Relaxed structures from a DFT study of an O vacancy near the interface of amorphous HfO2 on amorphous In3GaZn2O8

They can include metastable forms and reference structures, such as a clean host or a free molecule. Learned potentials proposed many of the starting structures, and made any amorphous part.

A periodic cell (Ga10Hf40In30O159Zn20, charge +1, net moment 1 μB), relaxed in r2SCAN:
259
Lattice="11 0 0 0 11 0 0 0 26.6804" pbc="T T T"
O 7.937 0.93 0.011
O 4.347 5.73 0.337
In 1.743 9.238 0.252
O 5.043 0.019 0.567
Ga 0.875 4.039 0.771
O 3.485 8.255 0.762
O 10.574 5.378 0.942
In 9.665 1.8 0.953
Zn 5.062 1.879 1.116
O 0.425 7.773 1.136
O 7.014 5.292 1.441
Zn 6.935 7.387 1.437
O 7.458 9.608 1.482
O 8.889 7.305 1.611
In 9.658 9.357 1.799
O 0.767 10.177 1.944
In 1.932 0.916 2.024
O 0.625 2.572 1.951
In 4.877 9.486 1.973
O 1.964 4.976 2.07
In 3.68 6.483 2.118
Zn 7.252 0.419 2.166
In 8.903 5.233 2.328
Ga 0.748 6.422 2.397
O 9.277 0.375 2.486
O 6.449 2.264 2.51
Zn 5.946 4.108 2.473
O 3.613 2.11 2.566
O 9.174 3.172 2.764
O 5.402 7.59 2.782
O 3.175 10.404 3.071
O 2.134 7.287 3.307
Zn 3.043 3.79 3.361
O 4.611 4.997 3.495
O 5.862 10.694 3.521
O 10.564 5.838 3.69
In 1.573 9.194 3.748
Zn 4.333 0.819 3.896
O 10.3 9.053 3.898
Zn 7.776 2.383 3.953
In 0.015 3.41 3.969
O 7.928 5.602 4.226
O 0.761 1.239 4.276
In 9.985 0.094 4.513
In 5.783 6.568 4.667
In 9.283 7.333 4.675
O 7.322 8.051 4.888
O 8.058 0.675 4.958
O 1.929 3.677 4.965
In 6.717 9.915 5.287
O 7.084 3.087 5.655
O 9.847 3.643 5.66
O 3.857 6.843 5.742
Ga 8.119 4.634 5.83
O 1.846 9.123 5.808
In 1.419 1.411 6.245
O 4.756 9.635 6.243
In 2.616 5.218 6.265
O 6.327 5.482 6.347
O 10.666 0.111 6.543
O 9.883 8.007 6.543
Ga 4.298 0.384 6.605
Ga 3.374 8.398 6.583
Zn 5.529 3.634 6.857
In 7.625 1.438 6.955
Zn 0.312 9.227 6.98
O 7.415 10.375 7.197
O 5.497 1.575 7.27
O 8.816 5.38 7.4
O 2.743 0.408 7.529
O 3.817 4.159 7.517
O 0.999 5.58 7.455
In 10.53 4.053 7.708
Ga 9.11 7.13 7.92
O 0.823 2.356 7.995
O 9.055 2.352 8.095
Zn 6.42 6.068 8.144
O 2.954 8.13 8.398
In 10.29 0.601 8.601
O 7.511 7.607 8.725
O 6.345 4.053 8.771
O 0.549 9.801 8.865
Zn 1.38 6.726 8.993
In 7.012 9.723 9.093
Zn 5.353 1.329 9.31
O 10.365 7.06 9.266
In 2.668 10.014 9.385
Zn 2.036 2.183 9.461
O 4.866 10.427 9.534
In 4.349 4.465 9.575
O 7.227 1.149 9.65
O 5.31 6.415 9.747
O 9.072 10.051 9.713
In 8.006 3.366 9.77
O 10.013 4.282 9.813
O 3.964 2.463 9.88
O 2.659 5.655 10.173
Ga 10.524 8.814 10.276
O 10.397 1.266 10.538
O 2.254 0.57 10.657
In 3.717 7.385 10.675
O 1.262 7.895 10.743
Ga 9.764 5.954 10.789
In 6.964 7.097 11.05
O 6.536 9.12 11.09
In 8.498 0.591 11.246
O 1.614 3.041 11.22
O 7.966 5.294 11.16
O 9.122 7.706 11.325
O 3.444 9.21 11.529
Ga 5.07 10.167 11.564
In 10.567 3.084 11.679
O 8.438 2.712 11.769
Zn 0.753 0.417 11.853
In 3.559 1.975 11.947
O 4.034 4.117 12.06
In 2.021 4.887 12.083
O 10.821 9.71 12.056
O 5.406 0.918 12.204
O 10.839 5.28 12.173
O 5.218 6.848 12.446
In 1.348 8.358 12.797
Zn 8.057 4.276 12.913
O 8.012 10.674 13.001
In 9.116 8.814 13.117
O 10.773 1.514 13.166
Ga 4.953 5.182 13.216
O 2.269 6.513 13.418
O 2.558 0.994 13.519
O 5.154 9.876 13.635
O 6.377 4.182 13.748
O 1.19 3.919 13.93
O 10.663 7.579 13.919
Zn 5.792 8.053 13.947
O 7.649 7.658 13.975
Hf 6.342 0.422 14.208
O 9.245 4.633 14.389
Hf 0.045 5.66 14.39
Zn 3.348 10.397 14.353
Zn 9.776 0.728 14.724
Hf 1.165 2.057 14.692
O 2.238 8.79 14.699
O 5.196 1.953 15.048
O 4.312 5.331 14.972
O 8.063 0.415 15.382
Hf 3.102 6.983 15.384
O 0.477 10.955 15.381
Zn 8.278 6.737 15.513
O 10.42 2.434 15.686
Hf 5.823 3.921 15.725
O 4.875 7.994 15.66
O 1.5 5.858 15.936
O 2.461 2.418 16.212
O 5.824 10.777 16.155
O 7.493 2.813 16.331
O 10.003 5.991 16.254
O 3.096 10.766 16.299
Hf 9.251 3.908 16.407
O 6.971 5.455 16.357
Hf 1.355 9.753 16.67
Hf 4.339 1.25 16.828
O 7.638 7.96 17.016
Hf 5.8 8.945 17.185
Hf 7.786 0.936 17.31
O 4.695 3.42 17.318
O 2.499 7.847 17.313
O 10.799 8.31 17.382
O 0.104 4.118 17.61
Hf 0.625 6.44 17.697
O 9.479 10.696 17.651
Hf 1.983 3.331 17.909
O 8.61 4.648 18.213
O 5.94 1.288 18.303
O 9.207 2.072 18.281
Hf 7.071 6.028 18.33
Hf 9.028 8.821 18.321
O 5.3 7.39 18.409
O 4.489 9.899 18.53
O 7.218 10.04 18.508
O 1.284 10.679 18.48
O 3.355 1.914 18.669
O 2.176 5.172 18.748
O 0.874 2.138 19.126
Hf 10.469 0.561 19.24
O 5.977 4.831 19.349
Hf 5.238 3.013 19.428
Hf 10.026 3.671 19.438
Hf 3.591 8.144 19.351
O 10.665 5.864 19.524
O 8.34 7.193 19.479
O 1.467 7.705 19.741
O 10.003 9.487 19.996
Hf 5.903 10.701 20.033
Hf 2.499 0.67 20.071
O 6.81 2.43 20.514
O 4.51 1.028 20.722
O 9.814 1.937 20.73
O 8.7 4.5 20.746
Hf 1.52 5.768 20.656
O 3.619 6.59 20.668
O 2.716 9.698 20.727
O 5.093 9.04 20.918
O 0.638 0.181 21.009
O 4.287 3.684 21.139
O 0.477 3.984 21.054
Hf 9.289 6.345 21.136
Hf 0.702 9.07 21.186
O 7.334 10.652 21.394
O 2.303 1.915 21.716
O 0.096 6.97 21.899
Hf 7.49 3.457 22.003
Hf 0.322 2.137 22.081
O 8.023 7.601 22.101
Hf 4.403 5.48 22.204
O 6.417 5.182 22.403
O 2.269 5.618 22.547
Hf 4.152 2.131 22.643
Hf 3.911 9.124 22.58
Hf 8.204 9.516 22.669
O 1.964 8.553 22.821
O 10.219 9.396 22.797
O 4.215 0.014 23.13
O 8.869 5.353 23.106
O 6.195 2.335 23.281
O 8.895 2.594 23.304
O 4.798 7.361 23.295
O 4.046 4.039 23.625
O 0.621 0.651 23.738
O 0.441 3.227 23.833
Hf 7.275 6.561 23.812
Hf 1.361 6.854 23.824
O 7.29 8.622 24.284
O 8.616 10.897 24.284
O 3.221 1.817 24.564
Hf 9.735 4.183 24.553
Hf 7.527 1.69 24.703
Hf 10.523 10.229 24.686
O 10.947 5.887 24.914
O 3.727 9.192 24.892
O 6.144 0.163 24.969
O 5.769 5.777 25.016
O 2.81 6.29 25.067
O 0.598 8.483 25.245
Hf 4.139 0.109 25.277
Hf 1.192 1.874 25.277
O 8.071 3.477 25.538
O 8.419 6.241 25.524
Hf 3.879 4.303 25.593
Hf 4.493 7.37 25.591
Hf 7.315 9.847 26.075
O 10.862 0.537 26.213
O 10.632 3.108 26.229
O 9.318 9.117 26.229
O 2.205 3.483 26.309
Zn 6.779 4.674 26.316
O 5.301 3.134 26.38
Hf 10.058 7.089 26.354
O 2.404 0.312 26.548
O 6.042 8.281 26.581

A periodic cell (Ga10Hf40In30O159Zn20), relaxed in r2SCAN:
259
Lattice="11 0 0 0 11 0 0 0 26.6804" pbc="T T T"
O 4.319 5.782 0.331
In 1.706 9.266 0.264
O 5.04 0.006 0.528
Ga 0.801 4.092 0.717
O 3.474 8.303 0.74
O 10.466 5.394 0.897
In 9.588 1.844 0.958
O 0.427 7.75 1.095
Zn 4.979 1.847 1.189
O 6.99 5.344 1.42
Zn 6.879 7.432 1.448
O 7.339 9.691 1.521
O 8.839 7.376 1.592
In 9.567 9.42 1.802
O 0.55 2.622 1.868
O 0.658 10.186 1.894
O 1.926 5.035 1.959
In 4.8 9.569 2.038
In 1.804 0.947 2.096
In 3.645 6.532 2.117
In 8.86 5.271 2.341
Zn 7.157 0.429 2.365
Zn 5.897 4.117 2.385
Ga 0.717 6.432 2.387
O 9.191 0.418 2.485
O 6.47 2.302 2.46
O 3.537 2.079 2.558
O 9.127 3.211 2.763
O 5.357 7.649 2.777
O 3.049 10.375 3.028
Zn 3.026 3.802 3.25
O 2.092 7.297 3.306
O 4.598 5.025 3.435
O 5.635 10.813 3.639
O 10.485 5.932 3.651
In 1.461 9.185 3.717
O 10.229 9.101 3.901
Zn 7.722 2.455 3.971
In 10.991 3.368 3.958
Zn 3.942 0.762 4.221
O 0.682 1.278 4.16
O 7.873 5.628 4.248
In 9.952 0.163 4.529
In 5.774 6.572 4.655
In 9.206 7.385 4.651
O 1.869 3.901 4.77
O 7.257 8.124 4.84
O 7.998 0.701 4.941
In 6.595 9.969 5.301
O 9.795 3.691 5.607
O 7.05 3.098 5.701
O 3.847 6.854 5.669
O 1.826 9.143 5.762
Ga 8.091 4.649 5.865
In 1.9 1.123 6.085
In 2.609 5.23 6.175
O 6.327 5.511 6.37
O 4.754 9.591 6.399
O 10.792 0.042 6.458
Ga 3.33 8.383 6.538
O 9.867 7.888 6.551
Zn 5.487 3.561 6.863
Zn 0.276 9.158 6.924
In 7.612 1.426 6.974
O 7.456 10.347 7.173
O 5.513 1.526 7.343
O 1.009 5.512 7.424
O 3.815 4.211 7.488
O 8.813 5.233 7.505
In 10.639 3.919 7.601
Ga 4.538 10.989 7.586
O 0.971 2.215 7.815
O 2.765 0.181 7.946
Ga 9.175 6.973 7.939
O 9.148 2.317 8.014
Zn 6.356 6.033 8.173
O 2.848 8.032 8.3
In 10.446 0.631 8.465
O 6.322 4.02 8.806
O 7.572 7.499 8.76
O 0.433 9.714 8.828
Zn 1.464 6.676 8.927
In 7.127 9.609 9.053
Zn 2.19 1.867 9.281
O 10.442 7.005 9.294
O 5.133 10.462 9.328
Zn 5.573 1.502 9.532
In 4.286 4.457 9.539
O 7.397 1.272 9.641
In 2.468 9.707 9.566
In 8.101 3.403 9.686
O 10.117 4.234 9.777
O 5.281 6.392 9.816
O 9.059 10.03 9.754
O 3.996 2.426 9.869
O 2.628 5.652 10.226
Ga 10.468 8.79 10.254
O 10.488 1.197 10.458
O 2.309 0.438 10.73
O 1.33 8.063 10.735
Ga 9.828 5.895 10.775
In 7.015 7.038 10.989
O 8.036 5.243 11.136
In 3.764 7.188 11.077
O 6.617 9.077 11.094
In 8.589 0.583 11.216
O 1.69 2.965 11.183
O 9.16 7.652 11.334
O 3.625 9.179 11.425
In 10.647 3.022 11.559
Ga 5.195 10.126 11.586
O 8.543 2.697 11.734
Zn 0.765 0.378 11.843
In 3.537 1.918 11.912
O 5.44 0.903 12.125
O 4.073 4.084 12.062
In 2.044 4.794 12.115
O 10.775 9.702 12.087
O 10.888 5.249 12.179
O 5.401 6.778 12.521
In 1.29 8.332 12.813
Zn 8.07 4.184 12.881
O 8.024 10.709 12.989
O 10.82 1.501 13.141
In 9.101 8.813 13.095
Ga 5 5.11 13.239
O 2.599 6.615 13.162
O 2.618 0.997 13.564
O 5.2 9.873 13.63
O 6.412 4.103 13.774
O 10.673 7.5 13.887
O 1.233 3.927 13.955
Zn 5.855 8.052 13.983
O 7.706 7.712 14.068
Hf 6.373 0.435 14.214
Zn 3.376 10.378 14.347
O 9.2 4.58 14.404
Hf 10.965 5.58 14.378
O 2.245 8.777 14.65
Zn 9.793 0.721 14.689
Hf 1.187 2.031 14.686
O 4.322 5.31 14.973
O 5.199 1.937 15.059
Hf 3.134 6.997 15.337
O 8.084 0.429 15.379
O 0.491 10.94 15.373
Zn 8.288 6.727 15.565
O 10.436 2.424 15.661
O 4.886 8 15.66
Hf 5.821 3.908 15.753
O 1.483 5.919 15.819
O 2.463 2.387 16.221
O 5.854 10.771 16.152
O 9.992 5.956 16.251
O 3.115 10.729 16.289
O 7.481 2.802 16.352
Hf 9.251 3.865 16.429
O 6.944 5.461 16.368
Hf 1.364 9.742 16.684
Hf 4.341 1.224 16.838
O 7.638 7.955 17.039
Hf 5.808 8.947 17.201
Hf 7.79 0.925 17.316
O 4.668 3.408 17.324
O 2.492 7.842 17.261
O 10.796 8.299 17.37
O 0.134 4.12 17.584
Hf 0.647 6.429 17.655
O 9.48 10.698 17.654
Hf 2.013 3.326 17.909
O 9.232 2.094 18.237
O 8.617 4.657 18.205
O 5.944 1.285 18.305
Hf 7.073 6.032 18.341
Hf 9.039 8.819 18.332
O 5.302 7.399 18.418
O 4.492 9.914 18.516
O 7.221 10.041 18.509
O 1.286 10.682 18.471
O 3.361 1.892 18.668
O 2.186 5.193 18.709
O 0.89 2.146 19.115
Hf 10.479 0.577 19.232
O 5.966 4.83 19.329
Hf 5.234 3.012 19.445
Hf 10.044 3.694 19.433
Hf 3.608 8.162 19.387
O 10.676 5.887 19.492
O 8.338 7.201 19.483
O 1.493 7.733 19.732
O 10.007 9.498 19.991
Hf 5.895 10.716 20.034
Hf 2.496 0.69 20.094
O 6.824 2.457 20.498
Hf 1.523 5.793 20.641
O 4.513 1.05 20.724
O 9.822 1.957 20.698
O 8.704 4.516 20.722
O 3.623 6.586 20.66
O 2.714 9.724 20.734
O 5.075 9.05 20.905
O 0.629 0.195 21.003
O 0.481 4.007 21.029
O 4.281 3.703 21.142
Hf 9.285 6.361 21.145
Hf 0.699 9.087 21.195
O 7.331 10.672 21.372
O 2.288 1.94 21.715
O 0.096 6.993 21.87
Hf 7.479 3.502 21.997
Hf 0.303 2.158 22.092
O 8.018 7.623 22.085
Hf 4.386 5.503 22.235
O 6.399 5.216 22.384
O 2.245 5.646 22.537
Hf 3.901 9.147 22.603
Hf 4.14 2.159 22.662
Hf 8.206 9.537 22.656
O 1.959 8.572 22.82
O 10.221 9.408 22.788
O 4.182 0.045 23.118
O 8.843 5.382 23.073
O 6.18 2.364 23.244
O 8.897 2.625 23.261
O 4.807 7.383 23.275
O 4.03 4.057 23.637
O 0.592 0.686 23.727
O 0.424 3.266 23.811
Hf 7.24 6.609 23.81
Hf 1.338 6.878 23.834
O 8.611 10.935 24.224
O 7.271 8.673 24.256
Hf 9.709 4.219 24.54
O 3.203 1.844 24.565
Hf 7.526 1.7 24.665
Hf 10.49 10.264 24.695
O 6.114 0.204 24.929
O 10.917 5.92 24.905
O 3.731 9.211 24.858
O 5.736 5.793 25.001
O 2.795 6.325 25.046
O 0.556 8.516 25.235
Hf 4.104 0.132 25.282
Hf 1.159 1.896 25.285
O 8.003 3.523 25.46
O 8.392 6.275 25.484
Hf 3.849 4.334 25.614
Hf 4.479 7.403 25.612
Hf 7.25 9.916 26.099
O 10.824 0.571 26.201
O 10.559 3.124 26.18
O 2.135 3.543 26.25
O 9.257 9.173 26.236
Zn 6.746 4.696 26.309
Hf 10.013 7.132 26.358
O 2.365 0.325 26.52
O 5.224 3.18 26.477
O 6.061 8.279 26.535
O 7.934 0.963 26.608

A periodic cell (Ga10Hf40In30O159Zn20), relaxed in r2SCAN:
259
Lattice="11 0 0 0 11 0 0 0 26.6804" pbc="T T T"
O 4.321 5.784 0.337
In 1.707 9.269 0.276
O 5.039 0.002 0.542
Ga 0.804 4.089 0.724
O 3.475 8.306 0.755
O 10.471 5.393 0.903
In 9.592 1.839 0.964
O 0.427 7.751 1.104
Zn 4.978 1.844 1.194
O 6.99 5.347 1.427
Zn 6.884 7.44 1.461
O 7.347 9.684 1.531
O 8.845 7.375 1.612
In 9.585 9.416 1.813
O 0.554 2.621 1.877
O 0.674 10.177 1.922
O 1.929 5.03 1.971
In 1.805 0.943 2.119
In 3.649 6.53 2.122
In 4.796 9.57 2.056
In 8.863 5.266 2.34
Zn 7.162 0.422 2.368
Zn 5.897 4.114 2.385
Ga 0.722 6.433 2.393
O 9.201 0.412 2.491
O 6.471 2.297 2.461
O 3.54 2.074 2.572
O 9.13 3.208 2.77
O 5.357 7.649 2.792
O 3.054 10.373 3.071
Zn 3.029 3.801 3.26
O 2.099 7.289 3.318
O 4.601 5.023 3.442
O 10.495 5.918 3.657
O 5.643 10.812 3.654
In 1.483 9.172 3.769
O 10.251 9.099 3.922
Zn 7.724 2.441 3.967
In 10.993 3.382 3.963
Zn 3.956 0.77 4.236
O 0.689 1.291 4.176
O 7.882 5.628 4.246
In 9.965 0.166 4.536
In 9.211 7.38 4.649
In 5.776 6.567 4.663
O 1.877 3.884 4.792
O 8.009 0.691 4.944
O 7.261 8.114 4.86
In 6.604 9.963 5.315
O 9.806 3.702 5.621
O 7.062 3.084 5.694
O 3.865 6.836 5.727
O 1.845 9.063 5.825
Ga 8.097 4.64 5.854
In 1.91 1.185 6.099
In 2.617 5.212 6.197
O 6.326 5.476 6.355
O 4.763 9.584 6.42
O 10.809 0.054 6.468
O 9.873 7.891 6.546
Ga 3.366 8.36 6.611
Zn 5.488 3.544 6.854
Zn 0.263 9.171 6.923
In 7.617 1.424 6.975
O 7.479 10.345 7.181
O 5.521 1.519 7.339
O 1.012 5.528 7.435
O 3.813 4.174 7.501
O 8.797 5.255 7.501
In 10.625 3.936 7.618
Ga 4.53 10.998 7.588
O 0.968 2.242 7.827
O 2.755 0.195 7.937
Ga 9.181 6.994 7.941
O 9.146 2.317 8.022
Zn 6.465 5.983 8.156
O 2.958 8.028 8.433
In 10.443 0.639 8.477
O 6.349 3.977 8.795
O 7.591 7.513 8.768
O 0.425 9.707 8.832
Zn 1.429 6.669 8.953
In 7.131 9.618 9.063
Zn 2.155 1.947 9.327
O 10.439 7.009 9.303
O 5.123 10.459 9.318
In 4.327 4.423 9.544
Zn 5.579 1.476 9.555
In 2.428 9.79 9.57
O 7.405 1.252 9.668
In 8.109 3.377 9.715
O 10.109 4.237 9.783
O 5.362 6.335 9.757
O 9.063 10.036 9.772
O 4.004 2.408 9.881
O 2.669 5.662 10.204
Ga 10.46 8.79 10.275
O 10.496 1.218 10.468
O 2.286 0.484 10.75
In 3.812 7.331 10.681
O 1.335 8.05 10.742
Ga 9.819 5.896 10.783
In 7.013 7.036 11.037
O 8.03 5.244 11.145
O 6.567 9.057 11.075
In 8.613 0.586 11.244
O 1.693 3.007 11.159
O 9.156 7.655 11.342
O 3.597 9.2 11.424
In 10.66 3.043 11.602
Ga 5.18 10.128 11.622
O 8.553 2.701 11.76
Zn 0.754 0.377 11.873
In 3.536 1.936 11.934
O 5.436 0.908 12.129
O 4.072 4.083 12.058
In 2.064 4.837 12.094
O 10.775 9.697 12.086
O 10.897 5.263 12.169
O 5.256 6.821 12.448
In 1.295 8.325 12.824
Zn 8.111 4.209 12.907
O 8.001 10.678 12.985
In 9.09 8.803 13.117
O 10.803 1.494 13.157
Ga 4.996 5.147 13.204
O 2.269 6.497 13.412
O 2.613 0.994 13.569
O 5.189 9.874 13.631
O 6.425 4.165 13.747
O 1.223 3.89 13.928
O 10.642 7.547 13.932
O 7.652 7.641 13.988
Zn 5.798 8.026 13.957
Hf 6.371 0.434 14.219
O 9.271 4.61 14.395
Hf 0.063 5.627 14.385
Zn 3.372 10.38 14.37
Zn 9.798 0.719 14.728
Hf 1.188 2.033 14.697
O 2.256 8.78 14.667
O 5.211 1.955 15.038
O 4.333 5.327 14.951
O 8.08 0.415 15.38
Hf 3.104 6.971 15.37
O 0.49 10.934 15.379
Zn 8.303 6.734 15.527
O 10.44 2.418 15.689
Hf 5.838 3.924 15.725
O 4.868 7.999 15.655
O 1.513 5.836 15.932
O 5.834 10.781 16.145
O 2.47 2.416 16.221
O 7.504 2.812 16.322
O 10.018 5.983 16.252
O 3.107 10.758 16.305
Hf 9.27 3.896 16.412
O 6.967 5.467 16.352
Hf 1.365 9.746 16.694
Hf 4.342 1.258 16.829
O 7.638 7.968 17.01
Hf 5.797 8.947 17.187
Hf 7.789 0.942 17.316
O 4.705 3.418 17.308
O 2.481 7.851 17.284
O 10.792 8.314 17.382
O 0.106 4.117 17.611
Hf 0.631 6.445 17.695
O 9.477 10.707 17.653
Hf 1.985 3.339 17.913
O 8.611 4.659 18.2
O 5.941 1.295 18.3
O 9.21 2.087 18.27
Hf 7.074 6.035 18.329
Hf 9.025 8.829 18.325
O 5.298 7.4 18.409
O 4.489 9.907 18.519
O 7.213 10.047 18.5
O 1.281 10.687 18.479
O 3.357 1.921 18.667
O 2.176 5.181 18.746
O 0.88 2.143 19.124
Hf 10.468 0.576 19.244
O 5.966 4.842 19.329
Hf 5.233 3.025 19.44
Hf 10.022 3.69 19.444
Hf 3.603 8.16 19.386
O 10.663 5.884 19.513
O 8.333 7.207 19.475
O 1.48 7.725 19.738
O 9.999 9.502 19.992
Hf 5.888 10.713 20.028
Hf 2.492 0.695 20.085
O 6.816 2.463 20.502
O 4.507 1.048 20.72
O 9.813 1.953 20.717
O 8.686 4.524 20.728
Hf 1.513 5.787 20.661
O 3.616 6.592 20.673
O 2.708 9.723 20.731
O 5.072 9.049 20.908
O 0.629 0.195 21.01
O 0.467 4.004 21.044
O 4.285 3.706 21.147
Hf 9.275 6.366 21.148
Hf 0.694 9.088 21.196
O 7.324 10.67 21.371
O 2.288 1.94 21.715
O 0.087 6.993 21.884
Hf 7.471 3.5 22.005
Hf 0.304 2.156 22.098
O 8.007 7.628 22.088
Hf 4.383 5.503 22.24
O 6.396 5.217 22.394
O 2.243 5.644 22.553
Hf 3.898 9.146 22.601
Hf 4.137 2.155 22.663
Hf 8.2 9.542 22.659
O 1.955 8.573 22.822
O 10.216 9.411 22.792
O 4.185 0.042 23.123
O 8.841 5.387 23.083
O 6.176 2.361 23.253
O 8.889 2.628 23.272
O 4.805 7.386 23.283
O 4.028 4.054 23.644
O 0.593 0.682 23.737
O 0.421 3.26 23.821
Hf 7.238 6.611 23.816
Hf 1.337 6.882 23.843
O 8.609 10.938 24.233
O 7.272 8.675 24.265
Hf 9.708 4.217 24.545
O 3.2 1.838 24.568
Hf 7.523 1.702 24.676
Hf 10.488 10.262 24.7
O 6.113 0.204 24.943
O 10.915 5.92 24.912
O 3.724 9.211 24.867
O 5.734 5.794 25.006
O 2.793 6.327 25.058
O 0.557 8.516 25.244
Hf 4.103 0.129 25.289
Hf 1.161 1.892 25.293
O 8.005 3.523 25.475
O 8.389 6.279 25.497
Hf 3.849 4.336 25.618
Hf 4.479 7.406 25.617
Hf 7.252 9.913 26.109
O 10.827 0.564 26.211
O 10.561 3.122 26.189
O 9.259 9.17 26.245
O 2.137 3.542 26.255
Zn 6.748 4.703 26.314
Hf 10.014 7.131 26.363
O 2.368 0.326 26.533
O 5.223 3.183 26.488
O 6.062 8.278 26.545
O 7.934 0.96 26.619
